Relaxed structures from a DFT study of these cases:
- Ti on In's site near the interface of amorphous Al2O3 on amorphous In3GaZn2O8
- Ti on In's site with added H near the interface of amorphous Al2O3 on amorphous In3GaZn2O8

They can include metastable forms and reference structures, such as a clean host or a free molecule. Learned potentials proposed many of the starting structures, and made any amorphous part.

A periodic cell (Al52Ga10HIn29O158TiZn20, charge +2), relaxed in r2SCAN:
271
Lattice="11 0 0 0 11 0 0 0 26.1985" pbc="T T T"
O 0.329 10.068 0.214
O 7.534 9.476 0.252
In 8.239 3.518 0.403
In 2.552 3.756 0.638
O 5.545 7.155 0.621
Zn 6.923 0.235 0.816
Zn 3.591 0.344 0.774
O 9.216 5.185 1.02
Ga 5.728 5.269 1.049
In 3.472 7.457 1.104
In 9.391 9.117 1.08
O 5.976 3.199 1.159
O 1.321 7.733 1.17
O 3.851 5.221 1.423
In 0.08 6.039 1.415
Zn 0.05 2.452 1.616
O 9.187 2.241 1.717
O 3.269 9.679 1.741
O 3.291 2.047 1.912
Zn 1.334 9.714 1.955
O 1.037 3.998 2.283
O 5.837 0.115 2.445
O 9.426 7.504 2.418
O 0.858 0.808 2.548
O 8.838 10.532 2.575
Zn 8.44 5.746 2.71
In 5.323 2.131 2.794
O 6.507 5.63 2.776
O 3.951 7.269 3.173
Zn 4.114 5.193 3.415
Ga 10.32 0.13 3.474
Ga 2.326 1.555 3.458
Zn 8.868 2.754 3.527
O 0.552 6.529 3.632
O 0.22 9.461 3.624
In 4.29 9.479 3.56
O 7.159 1.992 3.932
O 9.425 4.528 4.025
Ga 10.178 7.756 4.12
In 7.26 10.714 4.137
O 4.682 3.525 4.227
O 3.524 0.385 4.28
In 0.627 4.455 4.325
Zn 2.304 7.135 4.257
O 6.139 8.943 4.254
O 10.044 1.518 4.608
In 6.384 6.897 4.572
O 2.64 5.309 4.834
O 1.757 2.585 4.884
O 8.519 7.142 5.025
O 2.936 8.724 5.205
Zn 1.173 9.511 5.338
In 6.324 2.897 5.619
O 8.801 10.186 5.603
O 6.827 5.005 5.721
O 10.831 8.128 5.911
Zn 4.288 0.548 6.033
O 6.315 0.534 5.961
In 3.154 3.862 6.13
In 8.938 5.039 6.056
O 0.079 4.838 6.338
O 5.163 6.944 6.302
In 9.161 1.071 6.464
Zn 1.18 1.577 6.504
O 4.538 2.409 6.656
O 8.146 2.974 6.766
In 8.847 8.428 6.828
O 1.265 10.649 6.843
Zn 0.375 6.58 7.053
In 3.841 8.254 7.085
Zn 5.831 5.479 7.351
O 10.652 1.836 7.602
O 4.307 10.316 7.601
O 2.121 2.862 7.709
O 9.341 6.473 7.67
O 1.761 7.77 7.884
In 6.421 10.8 7.945
O 7.145 8.8 8.006
O 4.155 4.753 8.164
Ga 0.901 9.477 8.176
O 8.322 0.577 8.373
In 3.985 2.622 8.722
In 7.764 2.787 8.847
O 10.153 9.2 8.806
O 5.917 1.704 8.945
In 0.399 3.072 9.047
O 6.804 4.873 8.992
O 4.32 8.028 9.207
Zn 8.643 5.61 9.25
O 9.459 3.866 9.662
In 3.895 10.152 9.746
Zn 2.272 7.546 9.832
In 6.492 8.11 9.839
O 1.786 9.725 9.801
O 3.248 1.144 10.044
In 9.316 0.075 10.1
In 4.81 5.266 10.114
Ga 10.123 8.047 10.33
O 5.967 10.12 10.349
O 10.82 1.437 10.447
O 1.88 3.754 10.371
O 8.448 7.206 10.425
Zn 1.447 0.481 10.643
O 0.527 6.921 10.607
O 4.674 3.305 10.809
O 7.964 1.662 10.86
Zn 5.99 1.76 10.933
O 3.236 6.45 11.193
O 5.876 6.627 11.303
O 9.854 9.526 11.505
Ga 2.992 2.704 11.552
In 9.317 2.921 11.766
In 1.459 5.32 11.829
O 3.578 9.336 11.916
Zn 7.795 6.366 12.15
Ti 4.362 7.628 12.336
O 2.098 1.23 12.35
O 10.879 4.013 12.393
Zn 5.583 10.33 12.37
O 7.896 4.471 12.518
O 5.31 1.163 12.637
O 2.923 4.054 12.824
O 5.93 8.549 12.878
H 5.463 3.793 13.01
O 9.995 1.438 13.33
Ga 9.886 8.963 13.277
O 8.56 7.652 13.444
Ga 0.812 1.45 13.616
In 2.365 9.564 13.577
O 0.613 8.366 13.686
O 3.59 7.421 13.894
O 5.604 3.715 13.97
O 0.94 5.666 13.993
Al 10.982 4.221 14.121
Ga 6.004 1.668 14.248
Al 7.63 4.152 14.231
Zn 3.672 4.348 14.472
O 7.678 2.395 14.551
In 7.086 8.651 14.609
O 1.248 10.957 14.605
O 0.955 2.894 14.739
O 6.436 10.681 14.706
O 9.387 9.908 14.811
O 9.42 4.527 14.888
Al 0.712 7.087 14.923
In 9.157 1.055 15.251
O 7.215 5.601 15.284
O 3.034 9.336 15.573
O 10.157 7.24 15.794
Al 3.651 7.615 15.841
O 4.037 5.747 15.868
Al 8.918 5.947 15.882
O 5.61 7.679 15.92
O 5.253 1.578 15.989
O 1.924 6.898 16.154
O 3.006 3.531 16.281
Al 9.745 8.946 16.305
Al 1.833 10.497 16.277
Al 6.183 0.097 16.422
Al 5.755 5.848 16.367
Al 1.207 2.636 16.522
O 8.047 8.467 16.6
O 10.383 2.078 16.692
Al 2.321 5.206 16.699
O 7.886 0.37 16.865
O 2.058 1.135 16.864
O 0.278 9.688 16.921
Al 4.523 2.864 16.994
O 0.627 4.336 16.997
O 5.731 4.169 17.169
Al 9.769 3.577 17.433
O 8.861 5.139 17.446
O 5.472 9.815 17.375
Al 6.519 8.251 17.493
O 3.83 7.745 17.835
O 8.033 2.877 17.857
O 6.607 6.398 17.935
Al 7.252 4.453 18.094
O 2.586 10.226 18.142
Al 7.921 1.234 18.405
O 2.522 5.316 18.441
Al 4.081 9.387 18.368
O 4.173 2.049 18.483
Al 2.512 1.124 18.718
Al 0.816 9.619 18.667
O 1.41 2.596 18.765
Al 2.699 6.969 18.962
O 6.432 0.602 19.139
Al 1.097 4.388 19.12
O 10.191 3.509 19.202
O 1.315 8.005 19.158
O 6.796 8.541 19.24
O 10.138 9.11 19.274
O 9.333 0.898 19.407
O 0.013 5.767 19.443
O 0.815 0.227 19.527
Al 10.884 1.862 19.547
Al 7.191 6.807 19.693
O 7.488 4.768 19.846
Al 10.645 7.452 19.918
Al 5.048 1.554 19.985
Al 9.413 5.057 19.99
O 8.903 6.828 20.032
O 4.503 9.363 20.14
Al 6.351 9.989 20.306
Al 9.454 10.353 20.283
O 3.326 0.869 20.398
O 3.412 6.79 20.555
O 1.82 4.322 20.901
O 5.905 6.399 20.865
O 5.901 2.846 20.965
O 7.943 10.225 21.075
O 0.442 1.914 21.267
Al 6.101 4.648 21.33
Al 4.805 7.769 21.317
O 5.546 0.377 21.382
Al 0.945 0.2 21.473
O 2.049 9.822 21.539
Al 3.767 10.478 21.499
O 0.126 7.439 21.63
O 9.814 4.648 21.654
Al 2.92 5.51 21.656
O 10.4 10.416 21.739
O 6.146 8.8 21.96
Al 1.355 3.107 22.102
O 4.338 4.581 22.205
Al 6.484 1.686 22.313
Al 1.671 8.167 22.401
Al 0.087 5.771 22.551
O 3.6 8.294 22.587
O 8.147 2.288 22.694
Al 7.527 9.582 22.671
O 7.155 4.859 22.827
O 1.866 6.318 22.814
O 2.745 2.419 23.005
Al 8.782 4.081 22.982
O 0.624 4.06 23.341
O 3.956 10.92 23.302
O 0.996 0.426 23.429
Al 10.425 10.008 23.441
Al 4.119 3.409 23.521
O 8.951 8.908 23.482
O 6.997 0.09 23.572
O 5.561 2.393 23.691
O 9.803 5.893 23.799
Al 2.626 0.868 23.888
O 0.714 8.812 23.87
O 4.968 6.438 24.062
Al 6.516 5.763 24.236
Al 4.104 7.904 24.218
Al 8.515 1.501 24.271
Al 9.212 7.385 24.436
Al 5.381 10.8 24.363
O 9.81 0.327 24.577
O 9.313 3.357 24.606
O 7.514 7.115 24.847
O 5.348 9.094 24.823
Al 0.039 3.864 24.969
O 3.981 3.393 25.302
Al 0.504 0.613 25.375
O 2.779 8.04 25.354
O 2.321 0.619 25.563
Al 5.66 2.59 25.597
O 6.558 4.6 25.574
Al 0.986 8.407 25.633
O 7.433 1.783 25.664
O 5.161 0.765 25.842
O 10.231 7.766 25.82
Al 6.513 8.211 25.834
O 0.439 2.343 25.861
O 0.99 4.964 25.974

A periodic cell (Al52Ga10HIn29O158TiZn20, charge +2), relaxed in r2SCAN:
271
Lattice="11 0 0 0 11 0 0 0 26.1985" pbc="T T T"
O 0.34 10.071 0.219
O 7.544 9.477 0.257
In 8.244 3.516 0.411
In 2.558 3.752 0.64
O 5.551 7.155 0.624
Zn 6.942 0.239 0.822
Zn 3.609 0.341 0.778
O 9.228 5.181 1.021
Ga 5.734 5.267 1.05
In 3.48 7.455 1.112
In 9.403 9.123 1.084
O 5.985 3.196 1.164
O 1.33 7.735 1.181
O 3.857 5.218 1.425
In 0.089 6.039 1.421
Zn 0.057 2.45 1.624
O 9.194 2.24 1.722
O 3.277 9.679 1.744
O 3.299 2.047 1.912
Zn 1.343 9.723 1.958
O 1.046 3.994 2.291
O 5.846 0.117 2.444
O 9.434 7.503 2.412
O 0.864 0.804 2.558
O 8.843 10.54 2.573
Zn 8.448 5.747 2.708
In 5.327 2.131 2.799
O 6.518 5.627 2.773
O 3.971 7.264 3.178
Zn 4.116 5.189 3.414
Ga 10.32 0.13 3.488
Ga 2.335 1.555 3.456
Zn 8.877 2.757 3.531
O 0.558 6.525 3.634
O 0.218 9.458 3.617
In 4.302 9.486 3.557
O 7.167 1.995 3.933
O 9.435 4.532 4.027
Ga 10.183 7.754 4.113
In 7.267 10.72 4.138
O 4.686 3.526 4.233
Zn 2.313 7.132 4.25
O 3.551 0.399 4.275
In 0.633 4.453 4.334
O 6.148 8.952 4.254
O 10.053 1.527 4.616
In 6.382 6.902 4.558
O 2.641 5.308 4.834
O 1.765 2.583 4.881
O 8.52 7.146 5.011
O 2.942 8.73 5.185
Zn 1.173 9.503 5.325
In 6.338 2.896 5.623
O 8.829 10.195 5.58
O 6.831 5.004 5.706
O 10.836 8.124 5.903
Zn 4.301 0.546 6.035
O 6.341 0.544 5.976
In 3.172 3.853 6.117
In 8.939 5.051 6.052
O 5.163 6.955 6.287
O 0.081 4.828 6.358
In 9.151 1.072 6.466
Zn 1.193 1.555 6.486
O 4.555 2.405 6.66
O 8.167 2.984 6.768
In 8.854 8.439 6.807
O 1.306 10.636 6.824
Zn 0.385 6.582 7.058
In 3.833 8.271 7.067
Zn 5.83 5.483 7.324
O 10.673 1.758 7.616
O 4.301 10.336 7.611
O 2.127 2.854 7.686
O 9.342 6.488 7.651
O 1.755 7.778 7.886
O 7.144 8.831 7.953
In 6.402 10.834 7.979
O 4.158 4.751 8.139
Ga 0.904 9.483 8.163
O 8.313 0.601 8.386
In 3.982 2.619 8.72
In 7.761 2.808 8.849
O 10.156 9.232 8.806
O 5.917 1.736 8.978
In 0.39 3.085 8.984
O 6.822 4.87 8.957
Zn 8.646 5.643 9.239
O 4.294 8.027 9.161
O 9.475 3.896 9.646
In 6.498 8.134 9.764
O 1.759 9.751 9.798
In 3.867 10.141 9.769
Zn 2.348 7.583 9.858
In 9.312 0.098 10.106
O 3.234 1.156 10.054
In 4.83 5.283 10.068
O 1.838 3.752 10.336
Ga 10.174 8.091 10.335
O 5.973 10.13 10.293
O 8.517 7.24 10.404
O 10.793 1.491 10.473
Zn 1.414 0.489 10.645
O 0.588 6.967 10.606
O 4.641 3.333 10.802
O 7.969 1.718 10.877
Zn 5.998 1.845 10.98
O 5.98 6.668 11.148
O 3.295 6.434 11.224
Ga 2.965 2.699 11.529
O 9.899 9.563 11.524
In 9.383 2.953 11.729
In 1.45 5.326 11.744
O 3.635 9.291 11.902
Zn 7.84 6.424 12.112
O 2.056 1.239 12.333
Zn 5.426 10.256 12.261
O 10.801 4.205 12.439
Ti 4.516 7.342 12.517
O 7.866 4.522 12.554
O 5.346 1.126 12.656
O 2.768 3.985 12.829
H 5.706 5.093 12.816
O 5.906 8.532 12.934
Ga 9.918 8.981 13.299
O 9.978 1.526 13.381
O 5.175 5.669 13.384
O 8.578 7.682 13.443
In 2.427 9.475 13.568
Ga 0.824 1.414 13.651
O 0.617 8.326 13.701
O 3.45 7.458 13.976
O 1.147 5.634 14.14
Al 0.102 4.242 14.157
Zn 3.473 4.952 14.22
Ga 6.072 1.418 14.278
Al 7.904 4.227 14.268
O 7.536 2.517 14.534
In 7.101 8.634 14.627
O 1.269 10.897 14.573
O 0.955 2.855 14.766
O 9.4 9.942 14.826
O 6.49 10.657 14.832
O 9.544 4.586 14.953
Al 0.766 7.099 14.983
In 9.152 1.11 15.284
O 7.29 5.566 15.334
O 3.064 9.364 15.624
O 10.191 7.271 15.816
O 4 5.771 15.925
Al 3.632 7.648 15.924
O 5.621 7.663 15.93
O 5.262 1.575 15.986
Al 8.961 6.002 15.977
Al 5.756 5.834 16.336
O 1.912 6.939 16.281
Al 9.759 8.976 16.319
Al 1.835 10.499 16.267
O 2.954 3.539 16.36
Al 6.198 0.125 16.559
Al 1.248 2.657 16.552
O 8.065 8.44 16.613
O 10.385 2.095 16.718
Al 2.323 5.203 16.746
O 7.927 0.406 16.893
O 2.048 1.123 16.873
O 0.288 9.707 16.936
Al 4.492 2.882 16.964
O 0.607 4.346 17.04
O 5.734 4.166 17.139
O 5.481 9.791 17.409
Al 9.814 3.607 17.47
O 8.895 5.166 17.513
Al 6.521 8.225 17.507
O 8.053 2.91 17.862
O 6.611 6.38 17.938
O 3.852 7.748 17.879
Al 7.248 4.475 18.093
O 2.595 10.235 18.178
Al 7.955 1.278 18.434
Al 4.083 9.391 18.401
O 4.191 2.038 18.461
O 2.527 5.317 18.488
Al 2.527 1.126 18.719
Al 0.828 9.629 18.682
O 1.422 2.594 18.785
Al 2.696 6.974 18.986
O 6.441 0.614 19.093
O 10.207 3.513 19.241
Al 1.106 4.39 19.155
O 1.322 8.02 19.189
O 6.805 8.527 19.25
O 10.142 9.116 19.279
O 9.344 0.918 19.444
O 0.023 5.775 19.471
O 0.814 0.227 19.554
Al 10.903 1.867 19.574
Al 7.197 6.799 19.712
O 7.487 4.776 19.855
Al 10.651 7.462 19.938
Al 5.061 1.562 19.971
Al 9.42 5.066 20.002
O 8.908 6.835 20.054
O 4.517 9.366 20.163
Al 6.362 9.973 20.317
Al 9.471 10.36 20.295
O 3.346 0.881 20.399
O 3.414 6.799 20.579
O 1.826 4.322 20.926
O 5.907 6.401 20.881
O 5.914 2.848 20.961
O 7.954 10.222 21.075
O 0.453 1.914 21.293
Al 6.107 4.649 21.337
Al 4.81 7.77 21.339
O 5.574 0.382 21.363
Al 0.951 0.2 21.494
Al 3.78 10.494 21.501
O 2.066 9.833 21.556
O 9.819 4.657 21.669
Al 2.928 5.512 21.674
O 0.132 7.447 21.651
O 10.407 10.414 21.758
O 6.159 8.801 21.97
Al 1.365 3.107 22.125
O 4.348 4.579 22.213
Al 6.497 1.688 22.312
Al 1.684 8.171 22.415
Al 0.095 5.774 22.565
O 3.608 8.297 22.607
O 8.159 2.289 22.697
Al 7.543 9.584 22.676
O 7.163 4.858 22.835
O 1.873 6.32 22.83
O 2.757 2.417 23.019
Al 8.79 4.081 22.991
O 3.979 10.931 23.3
O 1.008 0.427 23.446
O 0.63 4.063 23.356
Al 4.131 3.408 23.528
O 8.96 8.905 23.494
Al 10.432 10.004 23.458
O 7.009 0.09 23.572
O 5.575 2.394 23.692
O 9.814 5.89 23.817
Al 2.643 0.865 23.897
O 0.727 8.816 23.883
O 4.978 6.437 24.067
Al 6.525 5.763 24.243
Al 4.114 7.903 24.233
Al 8.528 1.505 24.276
Al 9.221 7.382 24.448
Al 5.398 10.799 24.368
O 9.82 0.328 24.587
O 9.32 3.354 24.614
O 5.358 9.094 24.831
O 7.523 7.114 24.857
Al 0.042 3.87 24.982
O 3.994 3.392 25.308
Al 0.518 0.616 25.379
O 2.789 8.039 25.366
O 2.336 0.618 25.572
Al 5.671 2.588 25.601
O 6.566 4.599 25.579
Al 0.997 8.408 25.643
O 7.443 1.782 25.668
O 5.173 0.765 25.844
O 10.242 7.769 25.828
Al 6.523 8.212 25.842
O 0.453 2.346 25.869
O 1 4.968 25.983

A periodic cell (Al52Ga10HIn29O158TiZn20, charge +2), relaxed in r2SCAN:
271
Lattice="11 0 0 0 11 0 0 0 26.1985" pbc="T T T"
O 0.329 10.068 0.218
O 7.537 9.477 0.257
In 8.251 3.523 0.391
In 2.559 3.77 0.635
O 5.553 7.158 0.626
Zn 6.914 0.236 0.805
Zn 3.59 0.352 0.775
O 9.217 5.191 1.028
Ga 5.737 5.274 1.053
In 3.482 7.464 1.112
In 9.396 9.118 1.079
O 5.98 3.21 1.157
O 1.329 7.737 1.175
O 3.858 5.228 1.429
In 0.084 6.045 1.415
Zn 0.061 2.472 1.607
O 9.2 2.25 1.71
O 3.278 9.686 1.746
O 3.299 2.059 1.912
Zn 1.343 9.716 1.954
O 1.044 4.017 2.286
O 5.838 0.128 2.444
O 9.439 7.511 2.425
O 0.868 0.825 2.534
O 8.85 10.535 2.574
Zn 8.441 5.758 2.714
In 5.333 2.145 2.79
O 6.509 5.638 2.788
O 3.959 7.278 3.183
Zn 4.128 5.202 3.421
Ga 10.336 0.149 3.453
Ga 2.33 1.573 3.455
Zn 8.882 2.775 3.517
O 0.57 6.544 3.645
O 0.233 9.479 3.629
In 4.297 9.49 3.567
O 7.176 2.015 3.921
O 9.435 4.544 4.032
Ga 10.194 7.768 4.126
In 7.271 10.727 4.116
O 4.688 3.528 4.229
O 6.155 8.952 4.236
O 3.494 0.38 4.289
In 0.643 4.472 4.331
Zn 2.321 7.147 4.276
O 10.053 1.528 4.595
In 6.397 6.916 4.588
O 1.77 2.605 4.884
O 2.663 5.323 4.852
O 8.535 7.162 5.038
O 2.965 8.731 5.227
Zn 1.201 9.527 5.333
In 6.325 2.913 5.606
O 8.771 10.21 5.632
O 6.828 5.023 5.726
O 6.273 0.551 5.894
O 10.85 8.152 5.917
Zn 4.247 0.565 6.042
In 8.944 5.053 6.06
In 3.161 3.88 6.159
O 0.088 4.856 6.342
O 5.225 7.006 6.36
In 9.175 1.099 6.453
Zn 1.206 1.584 6.495
O 4.549 2.419 6.669
O 8.132 2.98 6.778
In 8.874 8.448 6.843
O 1.312 10.661 6.841
Zn 0.395 6.597 7.052
In 3.86 8.287 7.123
Zn 5.839 5.485 7.362
O 10.67 1.848 7.573
O 4.333 10.345 7.639
O 2.131 2.86 7.718
O 9.346 6.485 7.672
In 6.447 10.842 7.848
O 1.793 7.775 7.886
O 7.175 8.871 8.03
O 4.175 4.758 8.173
Ga 0.94 9.491 8.176
O 8.335 0.6 8.37
In 3.988 2.607 8.735
O 10.186 9.204 8.791
In 7.75 2.777 8.871
O 5.912 1.643 8.966
O 6.823 4.852 9.005
In 0.387 3.045 9.054
Zn 8.667 5.601 9.248
O 4.348 8.094 9.269
O 9.461 3.857 9.679
Zn 2.299 7.572 9.845
O 1.832 9.723 9.794
In 3.971 10.186 9.828
In 6.539 8.184 9.85
In 9.305 0.09 10.113
O 3.252 1.136 10.079
In 4.881 5.212 10.135
Ga 10.157 8.063 10.319
O 10.832 1.42 10.431
O 1.881 3.676 10.375
O 8.479 7.225 10.396
Zn 1.444 0.461 10.636
O 0.552 6.919 10.591
O 5.989 10.092 10.634
O 4.671 3.26 10.772
O 7.956 1.672 10.871
Zn 5.976 1.684 10.975
O 3.251 6.369 11.168
O 5.891 6.687 11.245
O 9.892 9.546 11.49
Ga 3.029 2.656 11.581
In 1.438 5.253 11.744
In 9.265 2.943 11.829
O 3.493 9.245 11.912
Zn 7.849 6.377 12.106
Ti 4.37 7.62 12.21
O 2.105 1.157 12.377
O 10.85 4.045 12.406
O 7.909 4.529 12.521
O 5.264 1.196 12.706
Zn 5.754 10.343 12.691
O 2.869 4.011 12.843
O 5.741 8.405 13.062
O 9.998 1.409 13.285
Ga 9.89 9.025 13.278
O 8.562 7.713 13.358
In 2.321 9.673 13.54
Ga 0.801 1.474 13.614
O 0.612 8.405 13.696
H 2.761 6.544 13.776
O 3.457 7.226 13.852
O 0.992 5.728 13.972
Al 0.002 4.279 14.129
Ga 5.897 2.039 14.197
O 5.667 3.883 14.213
Al 7.515 4.227 14.222
O 7.703 2.429 14.439
Zn 3.806 4.306 14.417
O 6.469 10.464 14.61
O 1.22 10.993 14.639
O 0.939 2.918 14.726
In 7.11 8.454 14.662
O 9.415 9.928 14.83
O 9.443 4.561 14.904
Al 0.684 7.131 14.944
In 9.125 1.078 15.205
O 7.259 5.726 15.304
O 3.023 9.311 15.517
O 10.135 7.263 15.799
O 5.248 1.536 15.907
O 4.016 5.757 15.914
Al 8.949 5.932 15.93
Al 3.633 7.617 15.939
O 5.572 7.661 15.962
O 1.905 6.897 16.163
Al 6.17 0.037 16.254
O 3.02 3.511 16.261
Al 9.737 8.975 16.325
Al 1.838 10.49 16.283
Al 5.75 5.821 16.377
Al 1.212 2.634 16.5
O 8.05 8.472 16.643
O 10.379 2.068 16.666
Al 2.349 5.185 16.691
O 7.835 0.381 16.791
O 2.06 1.133 16.861
O 0.291 9.676 16.928
Al 4.545 2.833 16.952
O 0.642 4.327 16.998
O 5.741 4.151 17.186
O 5.474 9.832 17.349
Al 9.759 3.547 17.432
O 8.864 5.119 17.483
Al 6.509 8.254 17.513
O 8.028 2.855 17.854
O 3.813 7.774 17.856
O 6.6 6.391 17.954
Al 7.249 4.43 18.117
O 2.592 10.223 18.127
Al 7.901 1.197 18.361
O 4.201 2.019 18.448
O 2.527 5.319 18.438
Al 4.102 9.418 18.38
Al 2.526 1.13 18.703
Al 0.818 9.613 18.672
O 1.416 2.587 18.77
Al 2.694 6.967 18.975
Al 1.1 4.382 19.104
O 6.45 0.579 19.17
O 10.191 3.493 19.199
O 1.314 8.003 19.172
O 6.783 8.541 19.254
O 10.134 9.1 19.268
O 9.332 0.871 19.361
O 0.014 5.759 19.44
O 0.82 0.216 19.529
Al 10.884 1.847 19.537
Al 7.188 6.803 19.698
O 7.488 4.754 19.863
Al 10.642 7.445 19.919
Al 5.061 1.546 19.971
Al 9.415 5.047 19.983
O 8.902 6.82 20.03
O 4.508 9.371 20.149
Al 6.358 9.996 20.321
Al 9.452 10.348 20.276
O 3.338 0.871 20.381
O 3.419 6.789 20.559
O 1.824 4.319 20.895
O 5.91 6.399 20.877
O 5.896 2.846 20.96
O 7.951 10.22 21.088
O 0.437 1.907 21.263
Al 6.103 4.646 21.332
Al 4.809 7.77 21.326
O 5.544 0.38 21.398
Al 0.944 0.195 21.467
O 2.057 9.827 21.544
Al 3.772 10.49 21.5
O 0.127 7.436 21.63
O 9.815 4.645 21.653
Al 2.922 5.506 21.656
O 10.402 10.408 21.734
O 6.147 8.804 21.974
Al 1.355 3.103 22.091
O 4.34 4.58 22.209
Al 6.48 1.694 22.306
Al 1.675 8.164 22.402
Al 0.09 5.768 22.548
O 3.6 8.29 22.592
O 8.145 2.282 22.691
Al 7.535 9.579 22.681
O 7.159 4.854 22.829
O 1.869 6.315 22.813
O 2.744 2.41 23
Al 8.782 4.068 22.976
O 0.63 4.056 23.334
O 3.954 10.919 23.308
O 0.989 0.42 23.431
Al 10.433 10.009 23.439
Al 4.116 3.403 23.518
O 8.961 8.906 23.488
O 7.008 0.088 23.586
O 5.562 2.392 23.691
O 9.818 5.892 23.804
Al 2.62 0.863 23.889
O 0.719 8.809 23.872
O 4.978 6.443 24.067
Al 6.523 5.764 24.235
Al 4.109 7.907 24.222
Al 8.499 1.48 24.266
Al 9.223 7.382 24.438
Al 5.383 10.803 24.363
O 9.808 0.322 24.58
O 9.314 3.359 24.601
O 7.523 7.116 24.848
O 5.352 9.098 24.828
Al 0.04 3.869 24.96
O 3.983 3.396 25.3
Al 0.499 0.616 25.377
O 2.786 8.041 25.36
O 2.317 0.619 25.565
Al 5.664 2.598 25.595
O 6.564 4.603 25.573
Al 0.993 8.407 25.634
O 7.432 1.787 25.666
O 5.161 0.77 25.842
O 10.239 7.763 25.827
Al 6.518 8.211 25.833
O 0.441 2.348 25.855
O 0.99 4.966 25.972
